Relaxed structures: Fm-3m CoSi2(110) on P42/mnm IrO2(110)

3 cells of CoSi2(110) on 3 of IrO2(110), with [1-1-2] along [1-10]; the film is strained by +3.1% and −2.8% in the plane and +0.2% along its normal. The learned potential PET-MAD placed the film on the substrate, for up to three pairs of terminations. DFT then relaxed up to 6 Å on each side of the interface, with the rest of the substrate held and the rest of the film rigid, and the same atoms of each slab alone.

The interface (21 Co, 24 Ir, 48 O and 42 Si atoms), relaxed in r2SCAN+rVV10:
135
Lattice="0 6.3217 0 -9.4765 0 0 0 0 38.4" pbc="T T F"
O -6.318 0.019 6.968
O -3.159 0.019 6.968
O 0 0.019 6.968
Ir -7.897 0.017 8.116
Ir -4.738 0.017 8.116
Ir -1.579 0.017 8.116
O -7.897 1.975 8.081
O -4.738 1.975 8.081
O -1.579 1.975 8.081
O -7.897 4.38 8.076
O -4.738 4.38 8.076
O -1.579 4.38 8.076
Ir -6.318 3.179 8.201
Ir -3.159 3.179 8.201
Ir 0 3.179 8.201
O -6.318 0.012 9.367
O -3.159 0.012 9.367
O -0.001 0.012 9.367
O -6.318 3.142 10.118
O -3.159 3.142 10.118
O -0.001 3.142 10.118
O -7.898 1.211 11.313
O -4.739 1.211 11.313
O -1.58 1.211 11.313
Ir -7.897 3.159 11.316
Ir -4.739 3.159 11.316
Ir -1.58 3.159 11.316
O -7.897 5.105 11.305
O -4.738 5.105 11.305
O -1.579 5.105 11.305
Ir -6.317 6.32 11.311
Ir -3.159 6.32 11.311
Ir 0 6.32 11.311
O -6.318 3.161 12.536
O -3.159 3.161 12.536
O 0 3.161 12.536
O -6.318 0 13.279
O -3.159 0 13.279
O 0 0 13.279
Ir -1.579 0.003 14.497
O -7.902 1.942 14.474
O -4.734 1.946 14.487
O -1.58 1.95 14.48
Ir -6.323 3.154 14.472
Ir -3.153 3.166 14.472
Ir 0 3.16 14.481
O -7.896 4.369 14.48
O -4.742 4.373 14.486
O -1.574 4.377 14.474
Ir -7.897 6.316 14.497
Ir -4.738 6.321 14.51
O -3.164 0.001 15.725
O -6.312 6.316 15.725
O 0 6.319 15.676
O -6.338 3.1 16.41
O -3.138 3.216 16.41
O 0.001 3.158 16.442
Ir -7.897 3.072 17.619
Ir -4.738 3.156 17.571
Ir -1.578 3.239 17.619
O -7.913 1.147 17.652
O -4.747 1.201 17.745
O -1.549 1.26 17.672
O -7.924 5.051 17.671
O -4.726 5.11 17.748
O -1.561 5.164 17.652
Ir -9.475 6.316 17.783
Ir -3.131 0.051 17.854
Ir -6.343 6.261 17.853
O -6.268 2.919 18.904
O -3.207 3.387 18.904
O 0 3.153 19.083
Si -7.144 0.044 20.18
Co -3.184 1.968 20.214
Co -6.29 4.332 20.216
Co -9.475 6.312 20.247
Si -2.33 6.258 20.181
Si -0.746 2.027 20.331
Si -5.513 2.134 20.319
Si -3.961 4.164 20.322
Si -8.728 4.276 20.332
Si -8.672 1.015 22.107
Si -3.939 0.997 22.11
Co -6.346 1.116 22.052
Si -2.333 3.063 22.079
Co -9.475 3.15 22.129
Si -7.14 3.237 22.08
Co -3.127 5.186 22.052
Si -5.534 5.304 22.11
Si -0.8 5.286 22.106
Si -7.139 0.027 23.962
Si -5.497 2.09 23.97
Co -3.165 2.075 23.973
Si -0.829 2.108 23.993
Si -8.643 4.193 23.993
Co -6.307 4.225 23.974
Si -3.975 4.211 23.97
Co -9.474 6.311 24.006
Si -2.333 6.274 23.962
Si -8.644 1.022 25.863
Co -6.315 1.043 25.863
Si -3.987 1.062 25.863
Si -2.327 3.13 25.863
Co -9.473 3.15 25.863
Si -7.145 3.169 25.863
Si -5.486 5.237 25.863
Co -3.156 5.257 25.863
Si -0.828 5.276 25.863
Si -7.15 0.01 27.719
Si -5.48 2.08 27.719
Si -0.832 2.117 27.719
Si -8.639 4.187 27.719
Si -3.991 4.224 27.719
Si -2.321 6.294 27.719
Co -3.157 2.098 27.752
Co -6.316 4.206 27.752
Co -9.475 6.313 27.752
Si -8.654 1.026 29.626
Co -6.321 1.047 29.589
Si -3.984 1.07 29.625
Si -2.336 3.133 29.626
Si -7.143 3.177 29.625
Co -0.003 3.154 29.589
Si -5.495 5.24 29.626
Co -3.162 5.261 29.589
Si -0.825 5.284 29.625
Si -2.299 0.008 31.41
Si -5.458 2.115 31.41
Si -0.866 2.089 31.409
Si -8.617 4.222 31.41
Si -4.025 4.196 31.409
Si -7.184 6.303 31.409
Co -3.162 2.102 31.463
Co -6.321 4.21 31.463
Co -0.003 6.317 31.463

The strained slab of Fm-3m CoSi2(110) alone (21 Co and 42 Si atoms), relaxed in r2SCAN+rVV10:
63
Lattice="0 6.3217 0 -9.4765 0 0 0 0 25.6" pbc="T T F"
Co -3.154 2.092 7.139
Co -6.315 4.198 7.139
Co -9.473 6.306 7.14
Si -5.483 2.074 7.21
Si -0.822 2.112 7.207
Si -8.647 4.178 7.207
Si -3.988 4.214 7.212
Si -7.144 6.321 7.212
Si -2.323 6.292 7.213
Si -8.659 1.01 9.008
Si -3.969 1.066 9.007
Si -2.34 3.116 9.008
Si -7.129 3.173 9.007
Si -5.5 5.224 9.008
Si -0.809 5.279 9.007
Co -6.314 1.037 9.062
Co -9.473 3.145 9.066
Co -3.155 5.252 9.06
Si -7.149 0.001 10.92
Si -5.478 2.074 10.92
Co -3.155 2.09 10.904
Si -0.832 2.107 10.921
Si -8.635 4.181 10.922
Co -6.312 4.198 10.904
Si -3.989 4.215 10.92
Co -9.472 6.304 10.904
Si -2.318 6.287 10.92
Si -8.642 1.016 12.797
Co -6.312 1.037 12.797
Si -3.984 1.056 12.798
Co -9.471 3.144 12.797
Si -2.324 3.123 12.797
Si -7.143 3.163 12.798
Si -5.483 5.231 12.797
Co -3.154 5.251 12.797
Si -0.825 5.27 12.798
Si -7.147 0.004 14.654
Si -5.478 2.074 14.653
Co -3.155 2.092 14.687
Si -0.83 2.111 14.654
Si -8.637 4.181 14.653
Co -6.314 4.199 14.687
Si -3.989 4.218 14.654
Co -9.472 6.307 14.687
Si -2.319 6.288 14.653
Co -6.319 1.04 16.524
Co -0.001 3.148 16.524
Co -3.16 5.255 16.524
Si -8.652 1.02 16.561
Si -3.982 1.063 16.559
Si -2.334 3.127 16.561
Si -7.14 3.17 16.559
Si -5.493 5.234 16.561
Si -0.823 5.278 16.559
Si -2.297 0.001 18.344
Si -5.456 2.109 18.344
Si -0.864 2.083 18.343
Si -8.614 4.216 18.344
Si -4.022 4.19 18.343
Si -7.181 6.297 18.343
Co -3.16 2.096 18.397
Co -6.319 4.203 18.397
Co -0.001 6.31 18.397
